Relaxed structures: Cmcm TaB(010) on Im-3m Ta(110)

3 cells of TaB(010) on 4 of Ta(110), with [100] along [001]; the film is strained by +0.7% and −1.4% in the plane and +0.3% along its normal. The learned potential PET-MAD placed the film on the substrate, for up to three pairs of terminations. DFT then relaxed up to 6 Å on each side of the interface, with the rest of the substrate held and the rest of the film rigid, and the same atoms of each slab alone.

The interface (18 B and 38 Ta atoms), relaxed in r2SCAN+rVV10:
56
Lattice="1.9018 2.6896 0 -7.6072 5.3791 0 0 0 35.84" pbc="T T F"
Ta -0.95 2.687 6.561
Ta -4.754 5.377 6.561
Ta -1.901 5.377 6.561
Ta -5.705 8.066 6.561
Ta 0.951 1.344 8.766
Ta -2.852 4.034 8.766
Ta 0 4.034 8.766
Ta -3.803 6.723 8.766
Ta 0 0 11.13
Ta -3.804 2.69 11.13
Ta -0.951 2.69 11.13
Ta -4.755 5.379 11.13
Ta -2.851 4.032 13.35
Ta 0.029 4.012 13.406
Ta -6.654 6.721 13.441
Ta -3.83 6.741 13.407
Ta -1.899 5.372 15.692
Ta -1.037 2.746 15.761
Ta -4.662 5.309 15.762
Ta -5.704 8.062 15.951
B -0.589 4.445 17.503
B -3.207 6.296 17.504
Ta -2.849 4.026 18.145
B -5.702 8.06 18.1
Ta -0.269 2.201 18.355
Ta -5.429 5.85 18.355
Ta -0.637 4.478 20.098
Ta -3.159 6.261 20.098
Ta -5.701 8.059 20.297
B -0.33 2.244 20.902
B -2.849 4.025 20.855
B -5.367 5.805 20.902
B -1.59 3.135 21.915
B -4.106 4.914 21.915
B -6.652 6.714 22.025
Ta 0.621 3.588 22.711
Ta -1.898 5.369 22.678
Ta -4.416 7.15 22.711
Ta -1.581 3.128 24.502
Ta -4.116 4.921 24.502
Ta -6.652 6.714 24.502
B 0.638 3.576 25.23
B -1.897 5.369 25.23
B -4.433 7.162 25.23
B -0.629 4.473 26.3
B -3.165 6.266 26.3
B -5.701 8.059 26.3
Ta -0.311 2.23 26.987
Ta -2.847 4.023 26.987
Ta -5.382 5.816 26.987
Ta -0.627 4.472 28.892
Ta -3.162 6.265 28.892
Ta -5.698 8.058 28.892
B -0.309 2.231 29.27
B -2.845 4.024 29.27
B -5.381 5.817 29.27

The strained slab of Cmcm TaB(010) alone (18 B and 18 Ta atoms), relaxed in r2SCAN+rVV10:
36
Lattice="1.9018 2.6896 0 -7.6072 5.3791 0 0 0 25.6" pbc="T T F"
B -0.628 4.467 7.042
B -3.164 6.26 7.042
B -5.7 8.053 7.042
Ta -0.311 2.225 7.483
Ta -2.847 4.018 7.483
Ta -5.383 5.811 7.483
Ta -0.628 4.466 9.4
Ta -3.164 6.26 9.4
Ta -5.7 8.053 9.4
B -0.311 2.225 10.073
B -2.847 4.018 10.073
B -5.383 5.811 10.073
B -1.579 3.122 11.169
B -4.115 4.915 11.169
B -6.651 6.708 11.169
Ta 0.639 3.57 11.902
Ta -1.896 5.363 11.902
Ta -4.432 7.156 11.902
Ta -1.579 3.122 13.708
Ta -4.115 4.915 13.708
Ta -6.651 6.708 13.708
B 0.64 3.57 14.435
B -1.896 5.363 14.435
B -4.432 7.156 14.435
B -0.628 4.466 15.506
B -3.164 6.259 15.506
B -5.7 8.052 15.506
Ta -0.31 2.224 16.192
Ta -2.845 4.017 16.192
Ta -5.381 5.81 16.192
Ta -0.625 4.465 18.097
Ta -3.161 6.259 18.097
Ta -5.697 8.052 18.097
B -0.308 2.225 18.476
B -2.844 4.018 18.476
B -5.38 5.811 18.476

The interface (18 B and 38 Ta atoms), relaxed in r2SCAN+rVV10:
56
Lattice="1.9018 2.6896 0 -7.6072 5.3791 0 0 0 35.84" pbc="T T F"
Ta -0.95 2.687 6.528
Ta -4.754 5.377 6.528
Ta -1.901 5.377 6.528
Ta -5.705 8.066 6.528
Ta 0.951 1.344 8.734
Ta -2.852 4.034 8.734
Ta 0 4.034 8.734
Ta -3.803 6.723 8.734
Ta 0 0 11.098
Ta -3.804 2.69 11.098
Ta -0.951 2.69 11.098
Ta -4.755 5.379 11.098
Ta -1.897 1.345 13.417
Ta -2.881 4.055 13.382
Ta -6.624 6.701 13.384
Ta -3.803 6.72 13.521
Ta -3.779 2.676 15.545
Ta -0.012 0.012 15.55
Ta -0.946 2.69 15.68
Ta -4.751 5.369 16.088
Ta 0.004 4.012 18.094
Ta -2.511 5.783 18.137
Ta -5.097 7.612 18.139
B -4.754 5.352 18.832
B 0.311 1.773 18.992
B -2.21 3.555 18.991
B -0.949 2.665 19.902
B -3.477 4.45 19.911
B -6.031 6.256 19.912
Ta -3.803 6.698 20.645
Ta 1.264 3.116 20.703
Ta -1.261 4.901 20.702
Ta -0.95 2.664 22.528
Ta -3.489 4.459 22.513
Ta -6.017 6.247 22.514
B 1.269 3.112 23.252
B -1.267 4.905 23.252
B -3.802 6.698 23.252
B 0.001 4.009 24.289
B -2.535 5.802 24.289
B -5.071 7.595 24.289
Ta 0.318 1.768 25.021
Ta -2.217 3.561 25.021
Ta -4.753 5.354 25.021
Ta 0.002 4.008 26.833
Ta -2.534 5.801 26.833
Ta -5.069 7.594 26.833
B 0.317 1.768 27.598
B -2.219 3.561 27.598
B -4.754 5.354 27.598
B -0.952 2.664 28.569
B -3.487 4.457 28.569
B -6.023 6.25 28.569
Ta 1.268 3.114 29.336
Ta -1.267 4.907 29.336
Ta -3.803 6.7 29.336

The strained slab of Cmcm TaB(010) alone (18 B and 18 Ta atoms), relaxed in r2SCAN+rVV10:
36
Lattice="1.9018 2.6896 0 -7.6072 5.3791 0 0 0 25.6" pbc="T T F"
Ta 0.005 4.01 7.197
Ta -2.53 5.803 7.198
Ta -5.066 7.597 7.198
B 0.322 1.769 7.956
B -2.213 3.562 7.956
B -4.749 5.355 7.955
B -0.945 2.665 8.921
B -3.481 4.458 8.921
B -6.017 6.251 8.921
Ta 1.273 3.113 9.701
Ta -1.262 4.906 9.701
Ta -3.798 6.699 9.7
Ta -0.945 2.665 11.562
Ta -3.481 4.458 11.562
Ta -6.017 6.251 11.562
B 1.274 3.113 12.285
B -1.262 4.906 12.285
B -3.798 6.699 12.285
B 0.005 4.01 13.321
B -2.53 5.803 13.321
B -5.066 7.596 13.321
Ta 0.323 1.769 14.053
Ta -2.213 3.562 14.053
Ta -4.748 5.356 14.053
Ta 0.006 4.01 15.865
Ta -2.529 5.803 15.865
Ta -5.065 7.596 15.865
B 0.322 1.769 16.631
B -2.214 3.562 16.631
B -4.75 5.355 16.631
B -0.947 2.666 17.602
B -3.483 4.459 17.602
B -6.019 6.252 17.602
Ta 1.273 3.115 18.369
Ta -1.263 4.909 18.369
Ta -3.798 6.702 18.369
